Relaxed structures: P-3m1 SrMg2Bi2(10-11) on P-3m1 CaMg2Bi2(10-11)

1 cell of SrMg2Bi2(10-11) on 1 of CaMg2Bi2(10-11), with [1-210] along [1-210]; the film is strained by −1.3% and −3.1% in the plane and +1.1% along its normal. The learned potential PET-MAD placed the film on the substrate, for up to three pairs of terminations. DFT then relaxed up to 6 Å on each side of the interface, with the rest of the substrate held and the rest of the film rigid, and the same atoms of each slab alone.

The interface (26 Bi, 7 Ca, 26 Mg and 6 Sr atoms), relaxed in r2SCAN+rVV10:
65
Lattice="4.7341 0 0 -2.367 8.6799 0 0 0 60.48" pbc="T T F"
Mg -0.006 2.019 7.518
Bi 2.361 3.544 7.822
Ca -0.004 5.809 8.381
Bi 2.362 8.034 8.457
Mg 2.362 0.822 9.33
Mg 2.368 3.849 10.747
Bi -0.001 5.39 11.562
Ca 2.368 7.703 11.805
Bi 2.367 1.271 12.214
Mg 0 2.792 12.949
Mg 0 5.819 14.428
Bi 2.367 7.34 15.164
Ca 2.367 0.934 15.495
Bi 0 3.208 15.827
Mg 2.367 4.729 16.563
Mg 2.367 7.755 18.042
Bi 2.367 0.596 18.777
Ca 0 2.87 19.109
Bi 2.367 5.144 19.441
Mg 0 6.665 20.176
Mg 2.367 1.012 21.655
Bi 0 2.533 22.391
Ca 2.367 4.807 22.723
Bi 0 7.081 23.055
Mg 2.367 8.602 23.79
Mg 0 2.949 25.269
Bi 2.367 4.469 26.005
Ca 0.003 6.737 26.341
Bi 0 0.33 26.667
Mg 2.367 1.852 27.388
Mg 2.374 4.849 28.882
Bi 0.006 6.364 29.628
Ca 2.373 8.633 29.956
Bi 2.372 2.238 30.258
Mg 0.005 3.751 31.03
Mg 0.008 6.728 32.516
Bi 2.374 8.195 33.284
Sr 2.377 1.836 33.628
Bi 0.008 4.173 33.934
Mg 2.375 5.646 34.719
Mg 2.378 8.586 36.21
Bi 2.377 1.374 37.021
Sr 0.011 3.705 37.329
Bi 2.378 6.034 37.635
Mg 0.01 7.508 38.437
Mg 2.38 1.771 39.939
Bi 0.012 3.245 40.74
Sr 2.378 5.572 41.047
Bi 0.011 7.899 41.355
Mg 0.01 0.693 42.157
Mg 0.013 3.636 43.658
Bi 2.379 5.11 44.459
Sr 0.011 7.437 44.766
Bi 0.011 1.084 45.074
Mg 2.377 2.558 45.876
Mg 2.38 5.502 47.378
Bi 0.012 6.975 48.179
Sr 0.011 0.623 48.486
Bi 2.378 2.974 48.803
Mg 0.012 4.458 49.669
Mg 0.018 7.455 51.076
Bi 0.017 0.203 51.955
Sr 2.385 2.483 52.165
Bi 0.017 4.815 52.632
Mg 2.383 6.297 52.962

The strained slab of P-3m1 SrMg2Bi2(10-11) alone (12 Bi, 12 Mg and 6 Sr atoms), relaxed in r2SCAN+rVV10:
30
Lattice="4.7341 0 0 -2.367 8.6799 0 0 0 33.6" pbc="T T F"
Mg 0.008 6.732 6.75
Bi 2.375 8.217 7.089
Sr 2.374 1.851 7.588
Bi 0.006 4.133 7.726
Mg 2.374 5.565 8.645
Mg 2.379 8.564 10.069
Bi 2.379 1.36 10.915
Sr 0.011 3.712 11.202
Bi 2.378 6.034 11.538
Mg 0.01 7.508 12.34
Mg 2.38 1.771 13.842
Bi 0.012 3.245 14.643
Sr 2.378 5.572 14.95
Bi 0.011 7.899 15.258
Mg 0.01 0.693 16.059
Mg 0.013 3.636 17.561
Bi 2.379 5.11 18.362
Sr 0.011 7.437 18.669
Bi 0.011 1.084 18.977
Mg 2.377 2.558 19.779
Mg 2.38 5.502 21.281
Bi 0.012 6.975 22.082
Sr 0.011 0.623 22.388
Bi 2.378 2.974 22.706
Mg 0.012 4.458 23.572
Mg 0.018 7.455 24.979
Bi 0.017 0.203 25.858
Sr 2.385 2.483 26.067
Bi 0.017 4.815 26.535
Mg 2.383 6.297 26.865
